Relaxed surfaces of ScIr2O6 (P-31m)

Miller indices refer to the conventional cell with roughly a = 5.1 Å, c = 4.7 Å. A slab's termination, or an adsorbate's site, needn't be the most stable one. Unless it was free, the lattice is the bulk crystal's, which may come from another functional.

A (0001) slab with CO added as an adsorbate (CIr12O37Sc6, net moment 5.8 μB), relaxed in RPBE with the first 27 atoms held:
56
Lattice="0 8.8292 0 -7.6463 4.4146 0 0 0 23.1282" pbc="T T F"
O -1.582 2.741 6.243
O -4.482 4.415 6.243
O -6.68 6.089 6.243
O -1.582 6.089 6.243
O -4.131 7.155 6.243
O -7.03 8.829 6.243
O -1.933 8.829 6.243
O -4.131 10.503 6.243
O -6.68 11.57 6.243
Ir -2.549 1.472 7.29
Ir -5.098 2.943 7.29
Ir 0 2.943 7.29
Ir -5.098 5.886 7.29
Ir 0 5.886 7.29
Ir -2.549 7.358 7.29
O -0.877 1.52 8.427
O -3.426 2.895 8.427
O -5.891 4.415 8.427
O -0.794 4.415 8.427
O -3.426 5.934 8.427
O -5.975 7.309 8.427
O -0.877 7.309 8.427
O -3.343 8.829 8.427
O -5.975 10.349 8.427
Sc 0 0 9.678
Sc -2.549 4.415 9.678
Sc -5.098 8.829 9.678
O -1.765 3.057 11.121
O -4.309 7.464 11.091
O -6.87 11.9 11.079
O -6.671 8.78 11.248
O -4.268 10.167 11.248
O -4.141 4.327 11.266
O -1.677 5.75 11.266
O -6.769 5.766 11.282
O -1.609 8.745 11.282
Ir -2.491 1.499 12.296
Ir -0.052 2.906 12.296
Ir -4.979 5.929 12.295
Ir -2.645 7.276 12.295
Ir -7.541 10.364 12.284
Ir -5.205 11.713 12.284
Sc -2.515 4.355 12.803
Sc -5.115 8.86 12.818
Sc -0.035 0.06 12.863
O -3.595 2.769 13.427
O -5.732 4.482 13.412
O -0.6 4.498 13.427
O -6.071 7.199 13.444
O -1.015 7.205 13.412
O -3.198 8.857 13.443
O -0.968 1.677 13.639
O -3.459 5.992 13.635
O -6.053 10.484 13.655
C -7.525 13.038 16.499
O -7.467 12.942 17.633

A (0001) slab with CO added as an adsorbate (CIr12O37Sc6, net moment 0.4 μB), relaxed in RPBE with the first 27 atoms held:
56
Lattice="0 8.8292 0 -7.6463 4.4146 0 0 0 23.1282" pbc="T T F"
O -0.944 1.635 7.338
O -3.493 2.779 7.338
O -5.758 4.415 7.338
O -0.661 4.415 7.338
O -3.493 6.05 7.338
O -6.042 7.194 7.338
O -0.944 7.194 7.338
O -3.209 8.829 7.338
O -6.042 10.464 7.338
Sc 0 0 7.928
Sc -2.549 4.415 7.928
Sc -5.098 8.829 7.928
Ir -2.549 1.472 8.575
Ir -5.098 2.943 8.575
Ir 0 2.943 8.575
Ir -5.098 5.886 8.575
Ir 0 5.886 8.575
Ir -2.549 7.358 8.575
O -1.673 2.898 9.686
O -4.3 4.415 9.686
O -6.771 5.931 9.686
O -1.673 5.931 9.686
O -4.222 7.313 9.686
O -6.849 8.829 9.686
O -1.751 8.829 9.686
O -4.222 10.346 9.686
O -6.771 11.727 9.686
Sc -2.551 4.414 11.261
Sc -5.095 8.83 11.263
Sc 0 8.828 11.26
O -0.871 1.508 12.333
O -3.421 2.905 12.338
O -5.906 4.415 12.342
O -0.811 4.414 12.34
O -3.422 5.924 12.337
O -5.972 7.321 12.334
O -0.873 7.319 12.334
O -3.354 8.829 12.342
O -5.972 10.339 12.337
Ir -2.546 1.475 13.506
Ir -0.003 2.94 13.505
Ir -5.101 5.891 13.504
Ir -0.005 5.887 13.506
Ir -2.548 7.353 13.506
Ir -5.1 11.769 13.506
O -1.599 2.769 14.548
O -4.45 4.415 14.53
O -6.697 6.062 14.544
O -1.601 6.059 14.548
O -4.147 7.184 14.541
O -6.999 8.828 14.532
O -1.898 8.828 14.532
O -4.145 10.476 14.538
O -6.697 11.595 14.541
C -4.661 4.142 18.195
O -4.519 5.265 18.332
